Relaxed structures: KLi2Bi

In KLi2Bi, a fraction x of the Bi atoms was replaced by As. Every composition used one cell of 8 atoms with 2 of these sites, and the atoms and the lattice relaxed.

KLi2Bi (Pmmn), relaxed in PBEsol (our DFT code):
{"group": "Pmmn", "origin": 2, "cell": {"a": 4.846, "b": 7.112, "c": 6.579}, "sites": [["Bi", "2b", 0.25, 0.75, 0.3162], ["K", "2a", 0.25, 0.25, 0.1102], ["Li", "4e", 0.25, 0.0499, 0.604]]}

KLi2Bi (Pmmn), relaxed in PBEsol+D3(BJ) (VASP):
{"group": "Pmmn", "origin": 2, "cell": {"a": 4.776, "b": 7.025, "c": 6.146}, "sites": [["Bi", "2b", 0.25, 0.75, 0.3077], ["K", "2a", 0.25, 0.25, 0.1276], ["Li", "4e", 0.25, 0.0448, 0.6204]]}

KLi2Bi (Pmmn), relaxed in MS2 (GPAW):
{"group": "Pmmn", "origin": 2, "cell": {"a": 4.853, "b": 7.148, "c": 6.616}, "sites": [["Bi", "2b", 0.25, 0.75, 0.3177], ["K", "2a", 0.25, 0.25, 0.1103], ["Li", "4e", 0.25, 0.0508, 0.6025]]}

KLi2Bi (Pmmn), relaxed in optB88-vdW (CP2K):
{"group": "Pmmn", "origin": 2, "cell": {"a": 4.938, "b": 7.167, "c": 6.698}, "sites": [["Bi", "2b", 0.25, 0.75, 0.3106], ["K", "2a", 0.25, 0.25, 0.1092], ["Li", "4e", 0.25, 0.0472, 0.6047]]}

K2Li4BiAs (Pmm2), relaxed in PBEsol+D3(BJ) (VASP):
{"group": "Pmm2", "cell": {"a": 4.555, "b": 6.713, "c": 6.17}, "sites": [["As", "1c", 0.5, 0, 0.3224], ["Bi", "1b", 0, 0.5, 0.6887], ["K", "1a", 0, 0, 0.8996], ["K", "1d", 0.5, 0.5, 0.1252], ["Li", "2g", 0, 0.1899, 0.3817], ["Li", "2h", 0.5, 0.2807, 0.6004]]}

K2Li4BiAs (Pmm2), relaxed in MS2 (GPAW):
{"group": "Pmm2", "cell": {"a": 4.628, "b": 6.875, "c": 6.5}, "sites": [["As", "1c", 0.5, 0, 0.3316], ["Bi", "1b", 0, 0.5, 0.6804], ["K", "1a", 0, 0, 0.9085], ["K", "1d", 0.5, 0.5, 0.1156], ["Li", "2g", 0, 0.185, 0.3929], ["Li", "2h", 0.5, 0.2854, 0.5891]]}

K2Li4BiAs (Pmm2), relaxed in optB88-vdW (CP2K):
{"group": "Pmm2", "cell": {"a": 4.702, "b": 6.861, "c": 6.582}, "sites": [["As", "1c", 0.5, 0, 0.3253], ["Bi", "1b", 0, 0.5, 0.6866], ["K", "1a", 0, 0, 0.9113], ["K", "1d", 0.5, 0.5, 0.1153], ["Li", "2g", 0, 0.1894, 0.389], ["Li", "2h", 0.5, 0.2812, 0.5918]]}

KLi2As (Pmmn), relaxed in PBEsol+D3(BJ) (VASP):
{"group": "Pmmn", "origin": 2, "cell": {"a": 4.359, "b": 6.444, "c": 6.015}, "sites": [["As", "2b", 0.25, 0.75, 0.3272], ["K", "2a", 0.25, 0.25, 0.1056], ["Li", "4e", 0.25, 0.0492, 0.606]]}
